Relaxed surfaces of Ge3Pt17Ag8 (R32)

Miller indices refer to the conventional cell with roughly a = 5.6 Å, c = 48.0 Å. A slab's termination, or an adsorbate's site, needn't be the most stable one. Unless it was free, the lattice is the bulk crystal's, which may come from another functional.

A (0001) slab with O added as an adsorbate (8 Ag, 3 Ge, 1 O and 17 Pt atoms), relaxed in RPBE with the first 20 atoms held:
29
Lattice="5.6385 0 0 -2.8192 4.8831 0 0 0 28.7952" pbc="T T F"
Ag 0 0 5.936
Ag 2.825 0.004 6.029
Ag 1.411 2.435 6.029
Ag 4.223 2.444 6.029
Pt 1.406 0.786 8.447
Pt 4.255 0.824 8.447
Pt 0 3.255 8.436
Pt 2.797 3.273 8.447
Ge 2.819 1.628 10.604
Pt 0.303 1.628 10.874
Pt -1.561 3.806 10.874
Pt 1.258 4.332 10.874
Ge 0 0 13.148
Pt 2.495 0 13.148
Pt -1.247 2.161 13.148
Pt 1.572 2.722 13.148
Pt 4.077 0.552 15.421
Pt 1.258 1.077 15.421
Pt 3.122 3.255 15.421
Ge 0 3.255 15.692
Pt -0.036 1.619 17.818
Pt 1.435 4.042 17.818
Pt -1.399 4.104 17.818
Pt 2.819 1.628 17.945
Ag 0 0 20.231
Ag 2.82 0.026 20.302
Ag 1.431 2.428 20.302
Ag 4.206 2.43 20.302
O 0 3.255 21.68

A (0001) slab with O added as an adsorbate (8 Ag, 3 Ge, 1 O and 17 Pt atoms), relaxed in RPBE with the first 20 atoms held:
29
Lattice="5.6385 0 0 -2.8192 4.8831 0 0 0 28.7952" pbc="T T F"
Ag 0 0 5.936
Ag 2.825 0.004 6.029
Ag 1.411 2.435 6.029
Ag 4.223 2.444 6.029
Pt 1.406 0.786 8.447
Pt 4.255 0.824 8.447
Pt 0 3.255 8.436
Pt 2.797 3.273 8.447
Ge 2.819 1.628 10.604
Pt 0.303 1.628 10.874
Pt -1.561 3.806 10.874
Pt 1.258 4.332 10.874
Ge 0 0 13.148
Pt 2.495 0 13.148
Pt -1.247 2.161 13.148
Pt 1.572 2.722 13.148
Pt 4.077 0.552 15.421
Pt 1.258 1.077 15.421
Pt 3.122 3.255 15.421
Ge 0 3.255 15.692
Pt -1.345 4.142 17.789
Pt 0.033 1.644 17.88
Pt 2.881 1.669 17.854
Pt 1.505 4.103 17.877
Ag -1.469 2.564 20.244
Ag 2.775 0.144 20.263
Ag 1.359 2.567 20.265
Ag -0.088 0.155 20.529
O -1.36 4.136 21.735

A (0001) slab with O2H added as an adsorbate (8 Ag, 3 Ge, 1 H, 2 O and 17 Pt atoms), relaxed in RPBE with the first 20 atoms held:
31
Lattice="5.6385 0 0 -2.8192 4.8831 0 0 0 28.7952" pbc="T T F"
Ag 0 0 5.936
Ag 2.825 0.004 6.029
Ag 1.411 2.435 6.029
Ag 4.223 2.444 6.029
Pt 1.406 0.786 8.447
Pt 4.255 0.824 8.447
Pt 0 3.255 8.436
Pt 2.797 3.273 8.447
Ge 2.819 1.628 10.604
Pt 0.303 1.628 10.874
Pt -1.561 3.806 10.874
Pt 1.258 4.332 10.874
Ge 0 0 13.148
Pt 2.495 0 13.148
Pt -1.247 2.161 13.148
Pt 1.572 2.722 13.148
Pt 4.077 0.552 15.421
Pt 1.258 1.077 15.421
Pt 3.122 3.255 15.421
Ge 0 3.255 15.692
Pt -0.106 1.575 17.831
Pt 2.757 1.597 17.842
Pt 1.358 4.032 17.83
Pt -1.495 4.083 17.909
Ag 1.326 2.37 20.158
Ag 4.153 2.412 20.263
Ag -0.084 4.818 20.301
Ag 2.75 4.82 20.411
O 4.047 0.131 22.225
O 4.125 1.559 22.666
H 3.284 1.645 23.157

A (0001) slab (8 Ag, 3 Ge and 17 Pt atoms), relaxed in RPBE with the first 20 atoms held:
28
Lattice="5.6385 0 0 -2.8192 4.8831 0 0 0 28.7952" pbc="T T F"
Ag 0 0 5.936
Ag 2.825 0.004 6.029
Ag 1.411 2.435 6.029
Ag 4.223 2.444 6.029
Pt 1.406 0.786 8.447
Pt 4.255 0.824 8.447
Pt 0 3.255 8.436
Pt 2.797 3.273 8.447
Ge 2.819 1.628 10.604
Pt 0.303 1.628 10.874
Pt -1.561 3.806 10.874
Pt 1.258 4.332 10.874
Ge 0 0 13.148
Pt 2.495 0 13.148
Pt -1.247 2.161 13.148
Pt 1.572 2.722 13.148
Pt 4.077 0.552 15.421
Pt 1.258 1.077 15.421
Pt 3.122 3.255 15.421
Ge 0 3.255 15.692
Pt -0.05 1.597 17.843
Pt 1.409 4.051 17.849
Pt 2.792 1.619 17.858
Pt -1.441 4.088 17.853
Ag 1.369 2.421 20.26
Ag 4.196 2.43 20.263
Ag -0.028 4.862 20.273
Ag 2.786 4.865 20.364
